Relaxed surfaces of SrCa5O6 (C2/m)

Miller indices refer to the conventional cell with roughly a = 6.0 Å, b = 10.3 Å, c = 6.0 Å, beta = 109.5°. A slab's termination, or an adsorbate's site, needn't be the most stable one. Unless it was free, the lattice is the bulk crystal's, which may come from another functional.

A (131) slab (25 Ca, 30 O and 5 Sr atoms), relaxed in r2SCAN:
60
Lattice="7.6834 0 0 3.0675 9.2226 0 0 0 25.2486" pbc="T T F"
Sr 2.686 4.228 7.638
Ca 4.244 1.136 7.829
O 1.913 1.851 7.841
Ca 7.272 2.669 7.838
O 5.052 3.429 7.823
O 8.009 5.036 7.84
Ca 5.787 5.771 7.824
O 3.483 6.601 7.834
Ca 8.84 7.331 7.828
O 6.547 8.076 7.767
Ca 4.21 8.846 7.82
O 6.514 0.378 7.861
O 7.312 2.693 10.13
Ca 6.544 0.382 10.202
O 4.254 1.216 10.193
Ca 1.931 1.936 10.181
Ca 4.978 3.465 10.183
O 2.674 4.219 10.191
Ca 8.082 4.991 10.179
O 5.749 5.697 10.19
Ca 3.441 6.521 10.19
O 8.888 7.28 10.178
Sr 6.52 8.072 10.219
O 4.162 8.876 10.204
O 3.472 6.537 12.546
O 6.507 0.317 12.636
O 1.984 1.892 12.612
Sr 7.299 2.69 12.624
O 4.93 3.489 12.637
Ca 2.699 4.221 12.598
O 8.09 5.064 12.613
Ca 5.763 5.761 12.623
Ca 8.832 7.302 12.624
Ca 4.219 8.842 12.626
Ca 4.215 1.159 12.65
O 6.509 8.067 12.702
Ca 8.053 4.999 15.046
O 5.82 5.727 15.045
Sr 3.462 6.531 15.03
Ca 6.515 0.39 15.069
O 4.24 1.161 15.057
Ca 1.936 1.915 15.065
O 7.285 2.688 15.119
Ca 4.983 3.445 15.067
O 2.66 4.165 15.055
O 8.777 7.323 15.07
Ca 6.54 8.082 15.058
O 4.232 8.906 15.058
O 6.588 0.344 17.408
O 1.862 1.951 17.425
Ca 7.326 2.712 17.41
O 5.001 3.529 17.408
Ca 2.67 4.245 17.42
O 8.083 5.002 17.387
Ca 5.771 5.757 17.428
Ca 8.825 7.272 17.421
O 6.498 8.002 17.414
Ca 4.195 8.833 17.425
O 3.434 6.527 17.481
Sr 4.228 1.153 17.611

A (10-1) slab (25 Ca, 30 O and 5 Sr atoms), relaxed in r2SCAN:
60
Lattice="6.8711 0 0 0 10.3145 0 0 0 25.2626" pbc="T T F"
Sr 0.001 5.157 7.651
O 1.702 0 7.769
Ca 3.444 1.723 7.827
Ca 6.861 1.695 7.832
O 5.113 3.391 7.83
Ca 3.438 5.157 7.85
O 5.113 6.924 7.83
Ca 3.444 8.591 7.827
Ca 6.861 8.619 7.832
O 5.163 0 7.875
O 1.759 3.385 7.851
O 1.759 6.929 7.851
O 3.431 5.157 10.128
Sr 1.725 0 10.223
Ca 5.153 0 10.212
O 3.477 1.772 10.212
O 6.835 1.766 10.183
Ca 1.707 3.446 10.19
Ca 5.167 3.432 10.192
O 0.007 5.157 10.216
Ca 1.707 6.868 10.19
Ca 5.167 6.882 10.192
O 3.477 8.543 10.212
O 6.835 8.549 10.183
O 5.151 0 12.553
Ca 0.005 1.739 12.631
Ca 3.44 1.729 12.631
O 1.678 3.392 12.616
O 5.202 3.392 12.646
Ca 0.005 5.157 12.631
Sr 3.44 5.157 12.631
O 1.678 6.923 12.616
O 5.202 6.923 12.646
Ca 0.005 8.576 12.631
Ca 3.44 8.586 12.631
O 1.73 0 12.71
Sr 5.156 0 15.04
O 0.002 5.157 15.047
Ca 1.728 0 15.051
O 0.046 1.766 15.08
O 3.403 1.772 15.051
Ca 1.714 3.432 15.07
Ca 5.173 3.446 15.073
O 3.449 5.157 15.134
Ca 1.714 6.882 15.07
Ca 5.173 6.868 15.073
O 0.046 8.549 15.08
O 3.403 8.543 15.051
O 1.717 0 17.388
Ca 0.019 1.695 17.431
Ca 3.436 1.723 17.436
O 1.767 3.391 17.432
O 5.122 3.385 17.412
Ca 3.442 5.157 17.413
O 1.767 6.924 17.432
O 5.122 6.929 17.412
Ca 0.019 8.619 17.431
Ca 3.436 8.591 17.436
O 5.178 0 17.494
Sr 0.008 5.157 17.612
